Relaxed crystal structures

La2ZnO2Te2 (P42/nmc), relaxed in r2SCAN:
{"group": "P4_2/nmc", "origin": 1, "cell": {"a": 4.181, "c": 18.967}, "sites": [["Zn", "2a", 0, 0, 0], ["Te", "4d", 0, 0.5, 0.0861], ["La", "4d", 0, 0.5, 0.312], ["O", "4c", 0, 0, 0.2488]]}

La2ZnO2Te2 (P42/nmc), relaxed in r2SCANh:
{"group": "P4_2/nmc", "origin": 1, "cell": {"a": 4.178, "c": 18.983}, "sites": [["Zn", "2a", 0, 0, 0], ["Te", "4d", 0, 0.5, 0.0862], ["La", "4d", 0, 0.5, 0.3118], ["O", "4c", 0, 0, 0.2488]]}

Ba4La8Zn3SnO20 (P2), relaxed in r2SCAN+U:
{"group": "P2", "cell": {"a": 7.037, "b": 6.915, "c": 11.731, "beta": 91.76}, "sites": [["Ba", "1a", 0, 0, 0], ["Ba", "1b", 0, 0.9798, 0.5], ["Ba", "1c", 0.5, 0.491, 0], ["Ba", "1d", 0.5, 0.5498, 0.5], ["La", "2e", 0.1621, 0.3179, 0.7519], ["La", "2e", 0.18, 0.6783, 0.2469], ["La", "2e", 0.3156, 0.8161, 0.7594], ["La", "2e", 0.3297, 0.1789, 0.2471], ["Zn", "1a", 0, 0.4958, 0], ["Zn", "1b", 0, 0.4888, 0.5], ["Zn", "1c", 0.5, 0.996, 0], ["Sn", "1d", 0.5, 0.0677, 0.5], ["O", "2e", 0.029, 0.9917, 0.2356], ["O", "2e", 0.1362, 0.6423, 0.6185], ["O", "2e", 0.1374, 0.6379, 0.8857], ["O", "2e", 0.1418, 0.355, 0.3795], ["O", "2e", 0.1511, 0.3576, 0.1162], ["O", "2e", 0.2965, 0.0877, 0.6389], ["O", "2e", 0.3468, 0.1457, 0.8899], ["O", "2e", 0.3598, 0.8687, 0.392], ["O", "2e", 0.3711, 0.8453, 0.1177], ["O", "2e", 0.4948, 0.4916, 0.7432]]}

Ba3SnO5 (I4/mcm), relaxed in r2SCAN:
{"group": "I4/mcm", "cell": {"a": 7.319, "c": 12.412}, "sites": [["Ba", "4a", 0, 0, 0.25], ["Ba", "8h", 0.1814, 0.6814, 0], ["Sn", "4b", 0, 0.5, 0.25], ["O", "4c", 0, 0, 0], ["O", "16l", 0.3526, 0.8526, 0.1519]]}

Ba4La8Zn3FeO20 (P-42m), relaxed in r2SCAN+U:
{"group": "P-42m", "cell": {"a": 6.901, "c": 11.647}, "sites": [["Fe", "1a", 0, 0, 0], ["Zn", "1b", 0.5, 0.5, 0.5], ["Zn", "1c", 0, 0, 0.5], ["Zn", "1d", 0.5, 0.5, 0], ["Ba", "2e", 0.5, 0, 0], ["Ba", "2f", 0.5, 0, 0.5], ["La", "4n", 0.175, 0.175, 0.7486], ["La", "4n", 0.3253, 0.3253, 0.2509], ["O", "4m", 0, 0.5, 0.2509], ["O", "4n", 0.1437, 0.1437, 0.12], ["O", "4n", 0.1455, 0.1455, 0.3846], ["O", "4n", 0.3542, 0.3542, 0.8843], ["O", "4n", 0.3551, 0.3551, 0.6158]]}

La2EuZnO5 (I4/mcm), relaxed in r2SCAN:
{"group": "I4/mcm", "cell": {"a": 6.827, "c": 11.36}, "sites": [["Eu", "4a", 0, 0, 0.25], ["La", "8h", 0.1726, 0.6726, 0], ["Zn", "4b", 0, 0.5, 0.25], ["O", "4c", 0, 0, 0], ["O", "16l", 0.3495, 0.8495, 0.1373]]}

SrLa2ZnO5 (I4/mcm), no spin, relaxed in r2SCAN:
{"group": "I4/mcm", "cell": {"a": 6.836, "c": 11.409}, "sites": [["Sr", "4a", 0, 0, 0.25], ["La", "8h", 0.1733, 0.6733, 0], ["Zn", "4b", 0, 0.5, 0.25], ["O", "4c", 0, 0, 0], ["O", "16l", 0.3505, 0.8505, 0.1366]]}

LaEuZnTaO6 (Pc), relaxed in r2SCAN:
{"group": "Pn", "cell": {"a": 5.619, "b": 5.709, "c": 7.963, "beta": 89.84}, "sites": [["Eu", "2a", 0.995, 0.7923, 0.25], ["La", "2a", 0.0148, 0.7053, 0.7525], ["Zn", "2a", 0.0057, 0.2487, 0.0008], ["Ta", "2a", 0.5051, 0.7535, 0.0011], ["O", "2a", 0.0932, 0.2293, 0.2575], ["O", "2a", 0.9274, 0.273, 0.7434], ["O", "2a", 0.7025, 0.0372, 0.0469], ["O", "2a", 0.3002, 0.4746, 0.9556], ["O", "2a", 0.7848, 0.5464, 0.0401], ["O", "2a", 0.2201, 0.952, 0.9562]]}

La4Zn2TaVO12 (P-1), relaxed in r2SCAN+U:
{"group": "P-1", "cell": {"a": 5.588, "b": 5.705, "c": 7.975, "alpha": 90.26, "beta": 90.04, "gamma": 90.29}, "sites": [["Zn", "1c", 0, 0.5, 0], ["Zn", "1f", 0.5, 0, 0.5], ["Ta", "1d", 0.5, 0, 0], ["V", "1g", 0, 0.5, 0.5], ["La", "2i", 0.9876, 0.054, 0.2624], ["La", "2i", 0.506, 0.5408, 0.2634], ["O", "2i", 0.0877, 0.4741, 0.2509], ["O", "2i", 0.4123, 0.9776, 0.2405], ["O", "2i", 0.6938, 0.2845, 0.0503], ["O", "2i", 0.7836, 0.8049, 0.0471], ["O", "2i", 0.7092, 0.2975, 0.4582], ["O", "2i", 0.7993, 0.7879, 0.4564]]}

La4Zn2TaVO12 (P-1), relaxed in r2SCAN:
{"group": "P-1", "cell": {"a": 5.585, "b": 5.707, "c": 7.973, "alpha": 90.32, "beta": 90.05, "gamma": 90.22}, "sites": [["Zn", "1c", 0, 0.5, 0], ["Zn", "1f", 0.5, 0, 0.5], ["Ta", "1d", 0.5, 0, 0], ["V", "1g", 0, 0.5, 0.5], ["La", "2i", 0.9876, 0.0549, 0.2627], ["La", "2i", 0.5063, 0.5411, 0.2636], ["O", "2i", 0.0879, 0.4741, 0.2516], ["O", "2i", 0.4122, 0.9777, 0.2406], ["O", "2i", 0.6936, 0.2847, 0.0505], ["O", "2i", 0.7841, 0.805, 0.0472], ["O", "2i", 0.7085, 0.2977, 0.4583], ["O", "2i", 0.8006, 0.7874, 0.4565]]}

La4Zn2NbVO12 (P-1), relaxed in r2SCAN:
{"group": "P-1", "cell": {"a": 5.583, "b": 5.705, "c": 7.968, "alpha": 90.31, "beta": 90.05, "gamma": 90.21}, "sites": [["Zn", "1c", 0, 0.5, 0], ["Zn", "1f", 0.5, 0, 0.5], ["Nb", "1d", 0.5, 0, 0], ["V", "1g", 0, 0.5, 0.5], ["La", "2i", 0.9877, 0.055, 0.2624], ["La", "2i", 0.5061, 0.5416, 0.2633], ["O", "2i", 0.0879, 0.4743, 0.2515], ["O", "2i", 0.4127, 0.9777, 0.2412], ["O", "2i", 0.6936, 0.2853, 0.05], ["O", "2i", 0.7847, 0.8053, 0.0467], ["O", "2i", 0.7087, 0.298, 0.458], ["O", "2i", 0.8008, 0.7874, 0.4562]]}
